Relaxed structures from a DFT study of butanal adsorbed on bare Mo(110)

They can include metastable forms and reference structures, such as a clean host or a free molecule. Learned potentials proposed many of the starting structures, and made any amorphous part.

A slab (C4H8Mo64O), relaxed in r2SCAN+rVV10 with the first 32 atoms held:
77
Lattice="10.8912 0 0 -3.6304 10.2683 0 0 0 28" pbc="T T F"
Mo 0.908 1.284 5
Mo 3.63 1.284 5
Mo 6.353 1.284 5
Mo 9.076 1.284 5
Mo 0 3.851 5
Mo 2.723 3.851 5
Mo 5.446 3.851 5
Mo 8.168 3.851 5
Mo -0.908 6.418 5
Mo 1.815 6.418 5
Mo 4.538 6.418 5
Mo 7.261 6.418 5
Mo -1.815 8.985 5
Mo 0.908 8.985 5
Mo 3.63 8.985 5
Mo 6.353 8.985 5
Mo 0 0 7.223
Mo 2.723 0 7.223
Mo 5.446 0 7.223
Mo 8.168 0 7.223
Mo -0.908 2.567 7.223
Mo 1.815 2.567 7.223
Mo 4.538 2.567 7.223
Mo 7.261 2.567 7.223
Mo -1.815 5.134 7.223
Mo 0.908 5.134 7.223
Mo 3.63 5.134 7.223
Mo 6.353 5.134 7.223
Mo -2.723 7.701 7.223
Mo 0 7.701 7.223
Mo 2.723 7.701 7.223
Mo 5.446 7.701 7.223
Mo 2.71 3.82 9.425
Mo -0.907 6.416 9.448
Mo 7.25 6.422 9.446
Mo 6.365 9.021 9.423
Mo 0.909 1.282 9.459
Mo 3.639 1.28 9.46
Mo 6.355 1.28 9.461
Mo 9.07 1.29 9.454
Mo -0.007 3.849 9.454
Mo 5.437 3.855 9.464
Mo 8.147 3.862 9.463
Mo 1.828 6.411 9.469
Mo 4.537 6.411 9.458
Mo -1.806 8.983 9.456
Mo 0.928 8.975 9.462
Mo 3.629 8.98 9.465
Mo 5.51 7.783 11.55
Mo 0.001 0.021 11.575
Mo 8.161 0.013 11.595
Mo 1.82 2.56 11.581
Mo 4.523 2.565 11.582
Mo 7.254 2.562 11.578
Mo 9.982 2.56 11.584
Mo 0.865 5.112 11.568
Mo 3.588 5.065 11.613
Mo 9.05 5.16 11.577
Mo -2.682 7.706 11.571
Mo 0.032 7.673 11.591
Mo 1.84 10.234 11.593
Mo -0.899 10.263 11.588
Mo 6.298 5.181 11.716
Mo 2.71 7.658 11.695
O 3.664 6.35 13.252
C 5.086 6.426 13.3
H 5.346 7.488 13.619
H 6.407 4.652 13.685
C 5.804 5.476 14.228
H 7.379 6.881 14.596
H 5.064 4.871 14.762
H 8.335 4.633 15.085
C 6.796 6.151 15.171
C 7.732 5.155 15.835
H 6.228 6.714 15.919
H 7.176 4.404 16.399
H 8.416 5.655 16.52

A slab (C4H8Mo64O), relaxed in r2SCAN+rVV10 with the first 32 atoms held:
77
Lattice="10.8912 0 0 -3.6304 10.2683 0 0 0 28" pbc="T T F"
Mo 0.908 1.284 5
Mo 3.63 1.284 5
Mo 6.353 1.284 5
Mo 9.076 1.284 5
Mo 0 3.851 5
Mo 2.723 3.851 5
Mo 5.446 3.851 5
Mo 8.168 3.851 5
Mo -0.908 6.418 5
Mo 1.815 6.418 5
Mo 4.538 6.418 5
Mo 7.261 6.418 5
Mo -1.815 8.985 5
Mo 0.908 8.985 5
Mo 3.63 8.985 5
Mo 6.353 8.985 5
Mo 0 0 7.223
Mo 2.723 0 7.223
Mo 5.446 0 7.223
Mo 8.168 0 7.223
Mo -0.908 2.567 7.223
Mo 1.815 2.567 7.223
Mo 4.538 2.567 7.223
Mo 7.261 2.567 7.223
Mo -1.815 5.134 7.223
Mo 0.908 5.134 7.223
Mo 3.63 5.134 7.223
Mo 6.353 5.134 7.223
Mo -2.723 7.701 7.223
Mo 0 7.701 7.223
Mo 2.723 7.701 7.223
Mo 5.446 7.701 7.223
Mo 6.355 1.287 9.442
Mo 9.07 1.294 9.449
Mo 2.696 3.832 9.424
Mo 6.375 9.007 9.426
Mo 0.907 1.281 9.461
Mo 3.633 1.276 9.457
Mo -0.007 3.853 9.455
Mo 5.436 3.861 9.465
Mo 8.156 3.868 9.451
Mo -0.906 6.416 9.452
Mo 1.819 6.412 9.463
Mo 4.536 6.414 9.466
Mo 7.245 6.427 9.478
Mo -1.802 8.981 9.457
Mo 0.921 8.972 9.455
Mo 3.642 8.97 9.464
Mo 0.025 0.021 11.564
Mo 8.167 0.037 11.574
Mo 4.532 2.515 11.567
Mo 1.802 2.571 11.576
Mo 7.223 2.598 11.585
Mo 9.971 2.578 11.584
Mo 0.913 5.132 11.588
Mo 3.572 5.058 11.6
Mo 9.047 5.147 11.588
Mo -2.674 7.697 11.571
Mo 0.037 7.694 11.594
Mo -0.911 10.264 11.588
Mo 1.848 10.255 11.586
Mo 6.33 5.105 11.664
Mo 2.747 7.715 11.655
Mo 5.48 7.845 11.674
O 4.79 5.57 13.202
C 4.389 6.934 13.381
H 6.279 8.111 13.52
H 3.398 6.98 13.878
C 5.418 7.701 14.179
H 4.22 9.477 14.345
H 6.592 10.187 14.711
H 5.974 6.991 14.801
C 4.887 8.879 14.982
C 6.006 9.752 15.529
H 4.268 8.489 15.797
H 9.238 0.31 16.119
H 6.686 9.177 16.16

A slab (C4H8Mo64O), relaxed in r2SCAN+rVV10 with the first 32 atoms held:
77
Lattice="10.8912 0 0 -3.6304 10.2683 0 0 0 28" pbc="T T F"
Mo 0.908 1.284 5
Mo 3.63 1.284 5
Mo 6.353 1.284 5
Mo 9.076 1.284 5
Mo 0 3.851 5
Mo 2.723 3.851 5
Mo 5.446 3.851 5
Mo 8.168 3.851 5
Mo -0.908 6.418 5
Mo 1.815 6.418 5
Mo 4.538 6.418 5
Mo 7.261 6.418 5
Mo -1.815 8.985 5
Mo 0.908 8.985 5
Mo 3.63 8.985 5
Mo 6.353 8.985 5
Mo 0 0 7.223
Mo 2.723 0 7.223
Mo 5.446 0 7.223
Mo 8.168 0 7.223
Mo -0.908 2.567 7.223
Mo 1.815 2.567 7.223
Mo 4.538 2.567 7.223
Mo 7.261 2.567 7.223
Mo -1.815 5.134 7.223
Mo 0.908 5.134 7.223
Mo 3.63 5.134 7.223
Mo 6.353 5.134 7.223
Mo -2.723 7.701 7.223
Mo 0 7.701 7.223
Mo 2.723 7.701 7.223
Mo 5.446 7.701 7.223
Mo 6.352 1.284 9.448
Mo 2.698 3.829 9.426
Mo 3.637 8.976 9.448
Mo 6.383 9.009 9.422
Mo 0.906 1.284 9.459
Mo 3.631 1.277 9.455
Mo 9.071 1.291 9.456
Mo -0.006 3.857 9.46
Mo 5.436 3.86 9.468
Mo 8.153 3.866 9.462
Mo -0.912 6.418 9.46
Mo 1.822 6.412 9.464
Mo 4.532 6.413 9.457
Mo 7.257 6.415 9.465
Mo -1.808 8.982 9.454
Mo 0.925 8.969 9.463
Mo 5.499 7.79 11.549
Mo 0.02 0.008 11.575
Mo 8.159 0.039 11.572
Mo 4.532 2.52 11.567
Mo 1.808 2.57 11.581
Mo 7.224 2.588 11.591
Mo 9.977 2.573 11.588
Mo 0.911 5.12 11.583
Mo 3.581 5.074 11.614
Mo 9.037 5.146 11.593
Mo -2.707 7.698 11.596
Mo -0.003 7.693 11.578
Mo -0.914 10.265 11.585
Mo 1.848 10.252 11.576
Mo 6.321 5.107 11.694
Mo 2.784 7.664 11.716
O 4.774 5.562 13.252
C 4.359 6.924 13.292
H 5.276 7.534 13.591
H 2.274 7.617 13.717
C 3.24 7.278 14.245
H 3.991 9.241 14.666
H 2.911 6.365 14.751
C 3.594 8.389 15.232
H 2.676 8.742 15.711
H 5.525 7.578 15.822
C 4.597 7.928 16.28
H 4.192 7.107 16.875
H 4.851 8.744 16.958

A slab (C4H8Mo64O), relaxed in rev-vdW-DF2 with the first 32 atoms held:
77
Lattice="10.9054 0 0 -3.6351 10.2817 0 0 0 28.0364" pbc="T T F"
Mo 0.909 1.286 5.007
Mo 3.635 1.286 5.007
Mo 6.361 1.286 5.007
Mo 9.088 1.286 5.007
Mo 0 3.856 5.007
Mo 2.727 3.856 5.007
Mo 5.453 3.856 5.007
Mo 8.179 3.856 5.007
Mo -0.909 6.426 5.007
Mo 1.817 6.426 5.007
Mo 4.544 6.426 5.007
Mo 7.27 6.426 5.007
Mo -1.817 8.997 5.007
Mo 0.909 8.997 5.007
Mo 3.635 8.997 5.007
Mo 6.361 8.997 5.007
Mo 0 0 7.232
Mo 2.727 0 7.232
Mo 5.453 0 7.232
Mo 8.179 0 7.232
Mo -0.909 2.57 7.232
Mo 1.817 2.57 7.232
Mo 4.544 2.57 7.232
Mo 7.27 2.57 7.232
Mo -1.817 5.141 7.232
Mo 0.909 5.141 7.232
Mo 3.635 5.141 7.232
Mo 6.361 5.141 7.232
Mo -2.727 7.711 7.232
Mo 0 7.711 7.232
Mo 2.727 7.711 7.232
Mo 5.453 7.711 7.232
Mo 2.713 3.823 9.433
Mo 6.375 9.034 9.431
Mo 0.91 1.283 9.469
Mo 3.644 1.281 9.47
Mo 6.363 1.281 9.471
Mo 9.081 1.291 9.465
Mo -0.008 3.854 9.465
Mo 5.444 3.861 9.475
Mo 8.156 3.867 9.474
Mo -0.908 6.425 9.459
Mo 1.83 6.419 9.48
Mo 4.542 6.419 9.47
Mo 7.258 6.43 9.459
Mo -1.809 8.994 9.466
Mo 0.93 8.986 9.473
Mo 3.634 8.992 9.476
Mo 0.001 0.022 11.589
Mo 8.173 0.015 11.61
Mo 1.82 2.562 11.594
Mo 4.529 2.565 11.596
Mo 7.261 2.566 11.59
Mo 9.994 2.566 11.597
Mo 0.865 5.116 11.583
Mo 3.592 5.068 11.619
Mo 9.059 5.167 11.589
Mo -2.684 7.718 11.586
Mo 0.031 7.683 11.606
Mo 5.517 7.797 11.56
Mo 1.843 10.248 11.607
Mo -0.9 10.275 11.599
Mo 6.304 5.19 11.731
Mo 2.714 7.669 11.708
O 3.663 6.361 13.267
C 5.094 6.439 13.319
H 5.354 7.51 13.638
H 6.413 4.653 13.706
C 5.805 5.484 14.253
H 7.407 6.873 14.632
H 5.053 4.878 14.786
H 8.314 4.598 15.169
C 6.796 6.154 15.209
C 7.706 5.149 15.905
H 6.221 6.741 15.946
H 7.124 4.413 16.481
H 8.395 5.652 16.597

A slab (C4H8Mo64O), relaxed in vdW-DF2 with the first 32 atoms held:
77
Lattice="11.1831 0 0 -3.7277 10.5435 0 0 0 28.7504" pbc="T T F"
Mo 0.932 1.318 5.134
Mo 3.727 1.318 5.134
Mo 6.523 1.318 5.134
Mo 9.319 1.318 5.134
Mo 0 3.954 5.134
Mo 2.796 3.954 5.134
Mo 5.592 3.954 5.134
Mo 8.387 3.954 5.134
Mo -0.932 6.59 5.134
Mo 1.864 6.59 5.134
Mo 4.66 6.59 5.134
Mo 7.456 6.59 5.134
Mo -1.864 9.226 5.134
Mo 0.932 9.226 5.134
Mo 3.727 9.226 5.134
Mo 6.523 9.226 5.134
Mo 0 0 7.417
Mo 2.796 0 7.417
Mo 5.592 0 7.417
Mo 8.387 0 7.417
Mo -0.932 2.636 7.417
Mo 1.864 2.636 7.417
Mo 4.66 2.636 7.417
Mo 7.456 2.636 7.417
Mo -1.864 5.272 7.417
Mo 0.932 5.272 7.417
Mo 3.727 5.272 7.417
Mo 6.523 5.272 7.417
Mo -2.796 7.907 7.417
Mo 0 7.907 7.417
Mo 2.796 7.907 7.417
Mo 5.592 7.907 7.417
Mo 0.932 1.317 9.712
Mo 3.734 1.311 9.711
Mo 6.523 1.317 9.712
Mo 9.315 1.321 9.713
Mo 2.791 3.924 9.686
Mo -0.007 3.953 9.715
Mo 5.586 3.953 9.71
Mo 8.368 3.963 9.714
Mo -0.933 6.592 9.698
Mo 1.879 6.582 9.725
Mo 4.656 6.585 9.721
Mo 7.448 6.587 9.707
Mo -1.856 9.226 9.707
Mo 0.951 9.219 9.708
Mo 3.733 9.217 9.728
Mo 6.536 9.252 9.681
Mo 0.002 0.032 11.891
Mo 8.389 0.009 11.896
Mo 1.869 2.63 11.891
Mo 4.651 2.64 11.898
Mo 10.253 2.622 11.897
Mo 7.433 2.662 11.89
Mo 0.883 5.243 11.868
Mo 3.717 5.193 11.938
Mo 9.278 5.302 11.888
Mo -2.767 7.914 11.878
Mo 0.037 7.885 11.896
Mo 5.692 7.968 11.899
Mo -0.921 10.539 11.89
Mo 1.896 10.513 11.903
Mo 6.477 5.318 11.985
Mo 2.75 7.899 11.986
O 3.673 6.578 13.547
C 5.129 6.56 13.779
H 5.418 7.645 13.961
H 7.531 5.412 14.785
H 5.101 4.814 15.052
C 5.431 5.856 15.116
C 6.912 5.912 15.54
H 7.247 6.956 15.567
H 4.812 6.336 15.887
H 6.859 4.196 16.887
C 7.153 5.249 16.909
H 8.208 5.297 17.185
H 6.575 5.743 17.694
